Relaxed structures from a DFT study of the reaction Hf(NEtMe)4 → Hf(NEtMe)3* + NEtMe* (dissociative adsorption) on bare TiN(100)

They can include metastable forms and reference structures, such as a clean host or a free molecule. Learned potentials proposed many of the starting structures, and made any amorphous part.

A slab (52 N and 52 Ti atoms), relaxed in r2SCAN+rVV10 with the first 52 atoms held:
104
Lattice="10.77 0 0 0 10.77 0 0 0 27.5" pbc="T T F"
N 0 0 6
Ti 2.071 0.414 6
N 4.142 0.828 6
Ti 6.213 1.243 6
N 8.285 1.657 6
Ti 10.356 2.071 6
N 1.657 2.485 6
Ti 3.728 2.9 6
N 5.799 3.314 6
Ti 7.87 3.728 6
N 9.941 4.142 6
Ti 1.243 4.557 6
N 3.314 4.971 6
Ti 5.385 5.385 6
N 7.456 5.799 6
Ti 9.527 6.213 6
N 0.828 6.628 6
Ti 2.9 7.042 6
N 4.971 7.456 6
Ti 7.042 7.87 6
N 9.113 8.285 6
Ti 0.414 8.699 6
N 2.485 9.113 6
Ti 4.557 9.527 6
N 6.628 9.941 6
Ti 8.699 10.356 6
Ti 0 0 8.112
N 2.071 0.414 8.112
Ti 4.142 0.828 8.112
N 6.213 1.243 8.112
Ti 8.285 1.657 8.112
N 10.356 2.071 8.112
Ti 1.657 2.485 8.112
N 3.728 2.9 8.112
Ti 5.799 3.314 8.112
N 7.87 3.728 8.112
Ti 9.941 4.142 8.112
N 1.243 4.557 8.112
Ti 3.314 4.971 8.112
N 5.385 5.385 8.112
Ti 7.456 5.799 8.112
N 9.527 6.213 8.112
Ti 0.828 6.628 8.112
N 2.9 7.042 8.112
Ti 4.971 7.456 8.112
N 7.042 7.87 8.112
Ti 9.113 8.285 8.112
N 0.414 8.699 8.112
Ti 2.485 9.113 8.112
N 4.557 9.527 8.112
Ti 6.628 9.941 8.112
N 8.699 10.356 8.112
N 0 -0.001 10.241
Ti 2.071 0.415 10.227
N 4.142 0.828 10.242
Ti 6.213 1.242 10.228
N 8.284 1.657 10.241
Ti 10.356 2.07 10.228
N 1.657 2.485 10.242
Ti 3.728 2.899 10.228
N 5.799 3.314 10.242
Ti 7.87 3.729 10.227
N 9.942 4.142 10.241
Ti 1.244 4.556 10.227
N 3.315 4.97 10.241
Ti 5.386 5.385 10.228
N 7.457 5.799 10.242
Ti 9.527 6.213 10.227
N 0.828 6.627 10.242
Ti 2.899 7.041 10.228
N 4.971 7.456 10.241
Ti 7.042 7.87 10.227
N 9.113 8.285 10.242
Ti 0.415 8.698 10.227
N 2.486 9.113 10.242
Ti 4.557 9.527 10.227
N 6.628 9.941 10.241
Ti 8.699 10.356 10.227
Ti 4.143 0.828 12.238
Ti 8.285 1.658 12.237
Ti 1.657 2.484 12.237
Ti 5.799 3.314 12.237
Ti 9.942 4.143 12.237
Ti 3.314 4.971 12.238
Ti 7.456 5.799 12.238
Ti 0.828 6.628 12.237
Ti 4.971 7.456 12.237
Ti 9.113 8.283 12.237
Ti 2.486 9.113 12.237
Ti 6.628 9.942 12.237
Ti 0 10.768 12.237
N 2.071 0.414 12.392
N 6.214 1.242 12.393
N 10.356 2.071 12.392
N 3.728 2.899 12.392
N 7.87 3.728 12.392
N 1.243 4.556 12.391
N 5.385 5.385 12.392
N 9.527 6.213 12.392
N 2.9 7.042 12.392
N 7.042 7.87 12.392
N 0.414 8.699 12.392
N 4.557 9.527 12.392
N 8.699 10.356 12.391

A slab (12 C, 32 H, 1 Hf, 56 N and 52 Ti atoms), relaxed in r2SCAN+rVV10 with the first 52 atoms held:
153
Lattice="10.77 0 0 0 10.77 0 0 0 27.5" pbc="T T F"
N 0 0 6
Ti 2.071 0.414 6
N 4.142 0.828 6
Ti 6.213 1.243 6
N 8.285 1.657 6
Ti 10.356 2.071 6
N 1.657 2.485 6
Ti 3.728 2.9 6
N 5.799 3.314 6
Ti 7.87 3.728 6
N 9.941 4.142 6
Ti 1.243 4.557 6
N 3.314 4.971 6
Ti 5.385 5.385 6
N 7.456 5.799 6
Ti 9.527 6.213 6
N 0.828 6.628 6
Ti 2.9 7.042 6
N 4.971 7.456 6
Ti 7.042 7.87 6
N 9.113 8.285 6
Ti 0.414 8.699 6
N 2.485 9.113 6
Ti 4.557 9.527 6
N 6.628 9.941 6
Ti 8.699 10.356 6
Ti 0 0 8.112
N 2.071 0.414 8.112
Ti 4.142 0.828 8.112
N 6.213 1.243 8.112
Ti 8.285 1.657 8.112
N 10.356 2.071 8.112
Ti 1.657 2.485 8.112
N 3.728 2.9 8.112
Ti 5.799 3.314 8.112
N 7.87 3.728 8.112
Ti 9.941 4.142 8.112
N 1.243 4.557 8.112
Ti 3.314 4.971 8.112
N 5.385 5.385 8.112
Ti 7.456 5.799 8.112
N 9.527 6.213 8.112
Ti 0.828 6.628 8.112
N 2.9 7.042 8.112
Ti 4.971 7.456 8.112
N 7.042 7.87 8.112
Ti 9.113 8.285 8.112
N 0.414 8.699 8.112
Ti 2.485 9.113 8.112
N 4.557 9.527 8.112
Ti 6.628 9.941 8.112
N 8.699 10.356 8.112
N 0.001 0.003 10.24
Ti 2.063 0.44 10.236
N 4.14 0.829 10.23
Ti 6.212 1.24 10.22
N 8.292 1.657 10.229
Ti 10.38 2.102 10.248
Ti 3.692 2.9 10.214
N 5.799 3.314 10.229
Ti 7.901 3.731 10.228
N 9.943 4.144 10.245
N 3.301 4.967 10.247
Ti 5.378 5.385 10.223
N 7.461 5.8 10.232
Ti 2.874 7.025 10.224
N 4.968 7.454 10.233
Ti 7.051 7.87 10.219
N 9.117 8.28 10.238
Ti 0.417 8.671 10.23
N 2.482 9.115 10.233
Ti 4.557 9.524 10.215
N 6.629 9.94 10.234
Ti 8.701 10.362 10.221
N 1.654 2.493 10.272
Ti 9.56 6.197 10.255
N 0.83 6.62 10.264
Ti 1.217 4.553 10.38
Ti 4.16 0.817 12.218
Ti 8.268 1.628 12.226
Ti 5.806 3.305 12.206
Ti 3.369 4.981 12.239
Ti 7.422 5.812 12.223
Ti 4.973 7.469 12.22
Ti 9.101 8.291 12.226
Ti 2.497 9.127 12.217
Ti 6.626 9.937 12.23
Ti 10.766 10.763 12.222
N 3.749 2.897 12.314
N 7.833 3.718 12.329
Ti 9.852 4.12 12.327
N 2.917 7.053 12.343
N 2.08 0.402 12.386
N 6.21 1.238 12.395
N 10.351 2.05 12.365
Ti 1.705 2.456 12.41
N 5.38 5.383 12.408
N 9.5 6.224 12.383
Ti 0.85 6.684 12.4
N 7.039 7.874 12.392
N 0.414 8.717 12.368
N 4.561 9.526 12.388
N 8.7 10.351 12.395
N 1.229 4.561 12.587
H 8.161 2.372 14.49
H 9.861 1.905 14.634
N 1.009 6.7 14.639
H 3.096 0.145 14.707
N 2.014 2.718 14.693
H 4.161 2.723 14.707
H 8.491 5.822 14.653
H 9.756 7.209 14.66
N 9.489 3.962 14.753
H 3.431 4.305 14.793
H 7.43 4.407 14.778
Hf 0.756 4.508 14.814
H 0.312 9.381 14.806
H 3.107 6.638 14.878
H 2.451 8.262 14.872
C 9.103 2.569 15.045
H 0.799 1.067 15.115
C 3.301 3.256 15.129
C 8.378 4.844 15.121
C 2.248 7.231 15.203
C 10.618 7.325 15.321
C 1.676 1.56 15.544
C 2.787 0.525 15.685
C 10.748 8.805 15.672
H 9.77 9.184 15.978
H 3.662 0.925 16.198
H 3.384 3.257 16.22
H 8.295 5.006 16.202
H 10.385 6.78 16.251
H 2.223 7.239 16.298
H 2.425 10.446 16.269
H 8.477 1.169 16.533
H 1.394 1.914 16.55
C 8.843 2.198 16.499
H 0.673 8.976 16.495
N 1.057 4.671 16.908
H 3.09 5.269 16.91
H 8.086 2.831 16.966
H 9.755 2.25 17.092
H 9.8 4.474 17.354
C 2.287 5.019 17.601
C 10.735 4.688 17.872
H 2.659 4.209 18.246
H 10.625 5.704 18.299
H 2.139 5.896 18.253
H 0.345 2.705 18.687
C 0.113 3.713 19.041
H 9.956 3.669 19.617
H 0.909 4.016 19.722

A slab (12 C, 32 H, 1 Hf, 56 N and 52 Ti atoms), relaxed in r2SCAN+rVV10 with the first 52 atoms held:
153
Lattice="10.77 0 0 0 10.77 0 0 0 27.5" pbc="T T F"
N 0 0 6
Ti 2.071 0.414 6
N 4.142 0.828 6
Ti 6.213 1.243 6
N 8.285 1.657 6
Ti 10.356 2.071 6
N 1.657 2.485 6
Ti 3.728 2.9 6
N 5.799 3.314 6
Ti 7.87 3.728 6
N 9.941 4.142 6
Ti 1.243 4.557 6
N 3.314 4.971 6
Ti 5.385 5.385 6
N 7.456 5.799 6
Ti 9.527 6.213 6
N 0.828 6.628 6
Ti 2.9 7.042 6
N 4.971 7.456 6
Ti 7.042 7.87 6
N 9.113 8.285 6
Ti 0.414 8.699 6
N 2.485 9.113 6
Ti 4.557 9.527 6
N 6.628 9.941 6
Ti 8.699 10.356 6
Ti 0 0 8.112
N 2.071 0.414 8.112
Ti 4.142 0.828 8.112
N 6.213 1.243 8.112
Ti 8.285 1.657 8.112
N 10.356 2.071 8.112
Ti 1.657 2.485 8.112
N 3.728 2.9 8.112
Ti 5.799 3.314 8.112
N 7.87 3.728 8.112
Ti 9.941 4.142 8.112
N 1.243 4.557 8.112
Ti 3.314 4.971 8.112
N 5.385 5.385 8.112
Ti 7.456 5.799 8.112
N 9.527 6.213 8.112
Ti 0.828 6.628 8.112
N 2.9 7.042 8.112
Ti 4.971 7.456 8.112
N 7.042 7.87 8.112
Ti 9.113 8.285 8.112
N 0.414 8.699 8.112
Ti 2.485 9.113 8.112
N 4.557 9.527 8.112
Ti 6.628 9.941 8.112
N 8.699 10.356 8.112
N 0.001 0.003 10.244
Ti 2.062 0.441 10.238
N 4.139 0.829 10.229
Ti 6.21 1.239 10.216
N 8.292 1.657 10.228
Ti 3.69 2.9 10.212
N 5.798 3.314 10.225
Ti 7.904 3.733 10.23
N 3.3 4.969 10.245
Ti 5.38 5.386 10.219
N 7.463 5.8 10.234
Ti 2.874 7.027 10.221
N 4.969 7.455 10.232
Ti 7.054 7.87 10.22
N 9.118 8.28 10.238
Ti 0.417 8.673 10.231
N 2.482 9.117 10.233
Ti 4.556 9.524 10.215
N 6.63 9.939 10.233
Ti 8.703 10.361 10.222
Ti 10.38 2.101 10.25
N 1.653 2.494 10.275
N 9.943 4.142 10.253
Ti 9.559 6.195 10.259
N 0.829 6.62 10.262
Ti 1.214 4.553 10.389
Ti 4.158 0.817 12.218
Ti 8.259 1.625 12.219
Ti 5.802 3.309 12.199
Ti 3.368 4.986 12.236
Ti 7.427 5.81 12.226
Ti 4.975 7.469 12.218
Ti 9.104 8.291 12.231
Ti 2.498 9.126 12.219
Ti 6.626 9.935 12.227
Ti 10.768 10.767 12.228
N 3.753 2.899 12.309
N 7.826 3.715 12.332
N 2.919 7.054 12.334
N 2.081 0.407 12.387
N 6.208 1.237 12.382
N 10.346 2.049 12.379
Ti 1.715 2.469 12.418
Ti 9.858 4.105 12.359
N 5.381 5.384 12.403
N 9.499 6.223 12.387
Ti 0.848 6.679 12.384
N 7.04 7.873 12.392
N 0.418 8.72 12.365
N 4.562 9.525 12.387
N 8.698 10.351 12.395
N 1.23 4.572 12.575
H 7.475 2.093 14.437
H 3.306 0.239 14.645
H 10.044 1.959 14.644
H 9.748 7.322 14.636
N 2.079 2.772 14.693
H 4.222 2.933 14.682
N 9.565 3.985 14.722
H 7.509 4.493 14.736
N 1.004 6.774 14.683
H 2.335 8.43 14.715
H 3.384 4.46 14.775
Hf 0.803 4.571 14.817
H 8.623 5.861 14.8
H 3.118 6.853 14.836
H 0.095 8.644 14.89
H 0.988 1.044 15.143
C 3.328 3.401 15.114
C 2.234 7.414 15.143
C 8.463 4.843 15.152
C 10.653 7.605 15.184
C 9.447 2.609 15.282
C 8.04 2.031 15.374
C 1.85 1.587 15.541
C 3.023 0.618 15.631
H 8.11 0.977 15.651
H 3.9 1.066 16.1
H 7.434 2.537 16.129
H 3.424 3.415 16.205
H 8.352 4.878 16.243
H 2.258 7.535 16.231
H 2.733 10.524 16.235
H 9.881 2.566 16.288
H 1.589 1.916 16.558
C 10.349 7.566 16.678
H 2.839 5.488 16.848
N 0.922 4.592 16.931
H 9.561 8.292 16.896
H 10.008 6.583 16.995
H 0.446 7.831 17.285
H 9.722 4.157 17.483
C 2.105 5.137 17.575
C 10.698 4.299 17.951
H 0.224 2.162 18.248
H 2.626 4.409 18.216
H 1.85 5.997 18.217
H 10.586 5.177 18.612
C 0.22 3.084 18.834
H 1.186 3.168 19.332
H 10.226 2.988 19.609

A slab (12 C, 32 H, 1 Hf, 56 N and 52 Ti atoms), relaxed in r2SCAN+rVV10 with the first 52 atoms held:
153
Lattice="10.77 0 0 0 10.77 0 0 0 27.5" pbc="T T F"
N 0 0 6
Ti 2.071 0.414 6
N 4.142 0.828 6
Ti 6.213 1.243 6
N 8.285 1.657 6
Ti 10.356 2.071 6
N 1.657 2.485 6
Ti 3.728 2.9 6
N 5.799 3.314 6
Ti 7.87 3.728 6
N 9.941 4.142 6
Ti 1.243 4.557 6
N 3.314 4.971 6
Ti 5.385 5.385 6
N 7.456 5.799 6
Ti 9.527 6.213 6
N 0.828 6.628 6
Ti 2.9 7.042 6
N 4.971 7.456 6
Ti 7.042 7.87 6
N 9.113 8.285 6
Ti 0.414 8.699 6
N 2.485 9.113 6
Ti 4.557 9.527 6
N 6.628 9.941 6
Ti 8.699 10.356 6
Ti 0 0 8.112
N 2.071 0.414 8.112
Ti 4.142 0.828 8.112
N 6.213 1.243 8.112
Ti 8.285 1.657 8.112
N 10.356 2.071 8.112
Ti 1.657 2.485 8.112
N 3.728 2.9 8.112
Ti 5.799 3.314 8.112
N 7.87 3.728 8.112
Ti 9.941 4.142 8.112
N 1.243 4.557 8.112
Ti 3.314 4.971 8.112
N 5.385 5.385 8.112
Ti 7.456 5.799 8.112
N 9.527 6.213 8.112
Ti 0.828 6.628 8.112
N 2.9 7.042 8.112
Ti 4.971 7.456 8.112
N 7.042 7.87 8.112
Ti 9.113 8.285 8.112
N 0.414 8.699 8.112
Ti 2.485 9.113 8.112
N 4.557 9.527 8.112
Ti 6.628 9.941 8.112
N 8.699 10.356 8.112
N 0.001 0.002 10.241
Ti 2.063 0.443 10.234
N 4.139 0.83 10.231
Ti 6.21 1.241 10.217
N 8.29 1.658 10.226
Ti 10.38 2.102 10.246
Ti 3.69 2.9 10.216
N 5.798 3.315 10.229
Ti 7.902 3.735 10.23
N 9.943 4.143 10.248
N 3.301 4.967 10.248
Ti 5.381 5.385 10.222
N 7.462 5.8 10.235
Ti 2.876 7.026 10.217
N 4.969 7.455 10.231
Ti 7.053 7.869 10.219
N 9.119 8.28 10.239
Ti 0.417 8.671 10.231
N 2.483 9.116 10.232
Ti 4.559 9.525 10.215
N 6.631 9.94 10.234
Ti 8.703 10.36 10.221
N 1.652 2.495 10.273
Ti 9.559 6.197 10.26
N 0.83 6.619 10.266
Ti 1.214 4.552 10.387
Ti 4.16 0.82 12.218
Ti 8.262 1.624 12.214
Ti 5.804 3.306 12.207
Ti 3.368 4.981 12.239
Ti 7.424 5.814 12.228
Ti 4.974 7.469 12.217
Ti 9.108 8.29 12.231
Ti 2.498 9.128 12.213
Ti 6.627 9.936 12.229
Ti 0 10.764 12.224
N 3.748 2.898 12.329
N 7.824 3.714 12.336
Ti 9.852 4.119 12.346
N 2.92 7.053 12.322
N 2.081 0.404 12.379
N 6.212 1.238 12.389
N 10.351 2.05 12.368
Ti 1.702 2.463 12.419
N 5.379 5.386 12.408
N 9.502 6.226 12.393
Ti 0.86 6.671 12.39
N 7.04 7.875 12.39
N 0.421 8.716 12.365
N 4.561 9.527 12.389
N 8.7 10.352 12.395
N 1.228 4.565 12.577
H 9.224 1.912 14.323
H 2.847 0.049 14.728
N 1.951 2.692 14.696
N 9.495 3.963 14.692
H 7.638 5.009 14.725
N 1.094 6.713 14.715
H 9.951 7.581 14.742
H 2.715 8.098 14.732
H 6.878 2.883 14.794
H 3.519 4.118 14.849
Hf 0.737 4.522 14.823
H 3.197 6.415 14.83
H 4.08 2.468 14.862
H 9.075 6.008 14.897
H 0.496 8.712 14.883
H 0.581 1.143 14.98
C 9.018 2.623 15.131
C 3.257 3.108 15.208
C 8.643 5.05 15.178
C 2.428 7.122 15.158
C 0.15 7.728 15.232
C 1.464 1.542 15.488
C 7.561 2.521 15.564
C 2.468 0.411 15.687
H 7.326 1.469 15.74
H 9.634 2.251 15.958
H 2.492 7.216 16.246
H 1.975 10.346 16.19
H 3.314 0.714 16.306
H 3.27 3.131 16.304
H 8.515 5.037 16.266
H 1.138 1.89 16.481
H 7.362 3.068 16.487
C 10.709 7.773 16.739
N 0.722 4.482 16.935
H 2.705 5.221 16.943
H 9.925 8.498 16.972
H 10.414 6.796 17.118
H 0.838 8.084 17.273
H 9.715 3.477 17.357
C 1.902 4.96 17.635
C 10.576 3.878 17.891
H 1.711 5.857 18.243
H 2.307 4.19 18.314
H 0.294 3.016 18.382
H 9.467 5.625 18.585
C 10.045 4.795 18.996
H 0.075 5.211 19.609
H 9.389 4.225 19.657

A slab (12 C, 32 H, 1 Hf, 56 N and 52 Ti atoms), relaxed in r2SCAN+rVV10 with the first 52 atoms held:
153
Lattice="10.77 0 0 0 10.77 0 0 0 27.5" pbc="T T F"
N 0 0 6
Ti 2.071 0.414 6
N 4.142 0.828 6
Ti 6.214 1.243 6
N 8.285 1.657 6
Ti 10.356 2.071 6
N 1.657 2.485 6
Ti 3.728 2.9 6
N 5.799 3.314 6
Ti 7.87 3.728 6
N 9.942 4.142 6
Ti 1.243 4.557 6
N 3.314 4.971 6
Ti 5.385 5.385 6
N 7.456 5.799 6
Ti 9.527 6.214 6
N 0.828 6.628 6
Ti 2.9 7.042 6
N 4.971 7.456 6
Ti 7.042 7.87 6
N 9.113 8.285 6
Ti 0.414 8.699 6
N 2.485 9.113 6
Ti 4.557 9.527 6
N 6.628 9.942 6
Ti 8.699 10.356 6
Ti 0 0 8.112
N 2.071 0.414 8.112
Ti 4.142 0.828 8.112
N 6.214 1.243 8.112
Ti 8.285 1.657 8.112
N 10.356 2.071 8.112
Ti 1.657 2.485 8.112
N 3.728 2.9 8.112
Ti 5.799 3.314 8.112
N 7.87 3.728 8.112
Ti 9.942 4.142 8.112
N 1.243 4.557 8.112
Ti 3.314 4.971 8.112
N 5.385 5.385 8.112
Ti 7.456 5.799 8.112
N 9.527 6.214 8.112
Ti 0.828 6.628 8.112
N 2.9 7.042 8.112
Ti 4.971 7.456 8.112
N 7.042 7.87 8.112
Ti 9.113 8.285 8.112
N 0.414 8.699 8.112
Ti 2.485 9.113 8.112
N 4.557 9.527 8.112
Ti 6.628 9.942 8.112
N 8.699 10.356 8.112
N 10.767 0 10.233
Ti 2.071 0.409 10.218
N 4.149 0.829 10.229
Ti 10.321 2.072 10.21
N 1.656 2.484 10.224
Ti 3.759 2.905 10.221
N 5.801 3.316 10.245
N 9.927 4.139 10.238
Ti 1.235 4.556 10.222
N 3.318 4.972 10.229
Ti 9.502 6.196 10.224
N 0.826 6.626 10.232
Ti 2.911 7.041 10.221
N 4.977 7.453 10.239
Ti 7.047 7.845 10.237
N 9.111 8.286 10.238
Ti 0.414 8.695 10.215
N 2.488 9.11 10.235
Ti 4.563 9.533 10.223
N 6.63 9.944 10.242
Ti 8.69 10.379 10.24
Ti 6.234 1.272 10.253
N 8.28 1.665 10.274
Ti 5.417 5.371 10.254
N 7.457 5.793 10.268
Ti 7.842 3.726 10.384
Ti 4.128 0.798 12.226
Ti 1.663 2.473 12.198
Ti 9.993 4.152 12.233
Ti 3.279 4.985 12.222
Ti 0.833 6.64 12.218
Ti 4.966 7.464 12.23
Ti 9.125 8.294 12.226
Ti 2.485 9.108 12.231
Ti 6.63 9.941 12.228
Ti 0.015 10.756 12.221
N 10.374 2.062 12.305
N 3.685 2.886 12.311
Ti 5.702 3.296 12.335
N 9.545 6.223 12.336
N 2.068 0.408 12.392
N 6.203 1.225 12.379
Ti 8.324 1.66 12.385
N 1.238 4.551 12.399
N 5.36 5.399 12.376
Ti 7.479 5.828 12.397
N 2.898 7.045 12.393
N 7.049 7.887 12.377
N 0.42 8.696 12.39
N 4.559 9.523 12.395
N 8.713 10.352 12.39
N 7.853 3.732 12.593
H 4.014 1.576 14.48
H 0.134 2.334 14.583
H 3.235 3.705 14.63
H 9.971 3.828 14.608
H 4.326 5.107 14.563
N 5.287 3.229 14.673
N 7.659 5.848 14.745
H 9.757 5.891 14.722
H 7.275 10.471 14.685
H 5.71 1.186 14.774
N 8.8 2.05 14.817
H 9.007 7.463 14.822
H 9.73 0.173 14.894
Hf 7.358 3.669 14.858
H 5.615 6.393 14.883
H 6.744 7.744 14.862
C 10.028 2.81 15.041
C 4.179 4.123 15.012
C 4.911 1.861 15.071
C 8.936 6.425 15.203
C 6.588 6.727 15.243
C 8.989 0.754 15.475
C 7.745 10.684 15.65
H 10.241 2.959 16.107
H 4.053 4.264 16.09
H 8.008 9.727 16.106
H 7.016 0.41 16.291
H 6.544 6.779 16.335
H 9.447 0.897 16.465
C 4.562 1.643 16.538
H 4.366 0.58 16.699
C 9.172 6.451 16.71
H 3.666 2.189 16.837
H 5.775 4.934 16.902
H 10.167 6.857 16.907
N 7.382 3.566 16.966
H 9.117 5.445 17.127
H 5.388 1.945 17.18
H 8.453 7.078 17.238
H 9.111 2.522 17.482
C 6.405 4.417 17.624
C 8.261 2.995 17.969
H 6.892 5.19 18.242
H 7.276 1.091 18.349
H 5.724 3.859 18.283
H 8.678 3.804 18.597
C 7.627 1.962 18.904
H 6.784 2.373 19.461
H 8.365 1.621 19.633

A slab (12 C, 32 H, 1 Hf, 56 N and 52 Ti atoms), relaxed in r2SCAN+rVV10 with the first 52 atoms held:
153
Lattice="10.77 0 0 0 10.77 0 0 0 27.5" pbc="T T F"
N 0 0 6
Ti 2.071 0.414 6
N 4.142 0.828 6
Ti 6.213 1.243 6
N 8.285 1.657 6
Ti 10.356 2.071 6
N 1.657 2.485 6
Ti 3.728 2.9 6
N 5.799 3.314 6
Ti 7.87 3.728 6
N 9.941 4.142 6
Ti 1.243 4.557 6
N 3.314 4.971 6
Ti 5.385 5.385 6
N 7.456 5.799 6
Ti 9.527 6.213 6
N 0.828 6.628 6
Ti 2.9 7.042 6
N 4.971 7.456 6
Ti 7.042 7.87 6
N 9.113 8.285 6
Ti 0.414 8.699 6
N 2.485 9.113 6
Ti 4.557 9.527 6
N 6.628 9.941 6
Ti 8.699 10.356 6
Ti 0 0 8.112
N 2.071 0.414 8.112
Ti 4.142 0.828 8.112
N 6.213 1.243 8.112
Ti 8.285 1.657 8.112
N 10.356 2.071 8.112
Ti 1.657 2.485 8.112
N 3.728 2.9 8.112
Ti 5.799 3.314 8.112
N 7.87 3.728 8.112
Ti 9.941 4.142 8.112
N 1.243 4.557 8.112
Ti 3.314 4.971 8.112
N 5.385 5.385 8.112
Ti 7.456 5.799 8.112
N 9.527 6.213 8.112
Ti 0.828 6.628 8.112
N 2.9 7.042 8.112
Ti 4.971 7.456 8.112
N 7.042 7.87 8.112
Ti 9.113 8.285 8.112
N 0.414 8.699 8.112
Ti 2.485 9.113 8.112
N 4.557 9.527 8.112
Ti 6.628 9.941 8.112
N 8.699 10.356 8.112
N 0.002 0.002 10.231
Ti 2.072 0.443 10.212
N 4.145 0.825 10.232
Ti 6.21 1.243 10.216
N 8.293 1.658 10.238
Ti 10.394 2.082 10.225
Ti 3.692 2.888 10.216
N 5.793 3.309 10.231
Ti 7.878 3.751 10.221
Ti 1.233 4.532 10.216
N 3.316 4.967 10.236
Ti 5.408 5.384 10.234
N 7.457 5.8 10.246
Ti 2.893 7.032 10.219
N 4.974 7.453 10.235
N 9.114 8.288 10.239
Ti 0.399 8.695 10.232
N 2.484 9.116 10.237
Ti 4.564 9.524 10.222
N 6.63 9.937 10.232
Ti 8.703 10.331 10.231
N 1.658 2.487 10.259
N 9.939 4.151 10.258
N 0.822 6.622 10.258
Ti 7.067 7.854 10.255
Ti 9.51 6.235 10.386
Ti 0.028 0.027 12.223
Ti 4.143 0.818 12.224
Ti 8.272 1.645 12.215
Ti 5.801 3.282 12.214
Ti 3.325 4.956 12.223
Ti 4.948 7.463 12.226
Ti 2.495 9.113 12.219
Ti 6.606 9.955 12.227
N 2.088 0.396 12.333
Ti 9.969 4.066 12.251
Ti 7.357 5.745 12.324
Ti 0.913 6.64 12.251
Ti 9.116 8.402 12.329
N 6.213 1.24 12.395
N 10.361 2.071 12.376
N 3.737 2.892 12.352
N 7.872 3.71 12.359
N 1.244 4.559 12.36
N 5.359 5.363 12.372
N 2.905 7.037 12.396
N 7.028 7.87 12.387
N 0.434 8.714 12.377
N 4.555 9.525 12.397
N 8.697 10.396 12.356
Ti 1.689 2.485 12.569
N 9.519 6.232 12.559
N 1.737 2.397 14.545
Hf 9.219 6.475 14.587
H 6.961 8.845 14.577
H 3.755 1.926 14.653
H 6.619 3.623 14.721
H 1.661 5.316 14.742
N 9.049 8.58 14.703
N 7.298 5.619 14.828
H 5.919 7.208 14.753
H 10.216 10.327 14.787
H 0.342 8.815 14.92
H 7.883 10.325 14.918
H 10.68 3.338 14.97
H 8.324 3.801 15.038
H 5.198 5.617 15.011
H 2.408 10.554 15.012
C 7.814 9.246 15.126
C 10.201 9.316 15.243
C 2.863 1.883 15.292
C 7.345 4.226 15.298
C 6.058 6.252 15.263
H 2.167 7.679 15.268
H 10.716 1.634 15.437
C 0.561 2.549 15.366
C 1.423 5.696 15.741
C 2.682 0.462 15.826
N 10.76 5.95 15.814
H 3.082 2.549 16.15
H 3.329 6.657 16.111
C 2.271 6.926 16.053
H 7.607 9.127 16.197
H 3.603 0.096 16.29
H 6.034 6.448 16.343
H 0.825 2.836 16.397
H 1.688 4.887 16.437
H 1.892 0.43 16.577
C 7.062 4.003 16.779
C 10.2 9.471 16.76
H 7.245 2.954 17.024
H 6.023 4.221 17.03
H 1.988 7.382 17.005
H 0.396 9.848 17.096
H 9.434 10.167 17.105
C 10.259 5.843 17.175
H 9.209 6.176 17.238
H 10.032 8.507 17.243
H 7.703 4.613 17.417
H 10.288 4.808 17.548
H 0.047 6.473 17.881
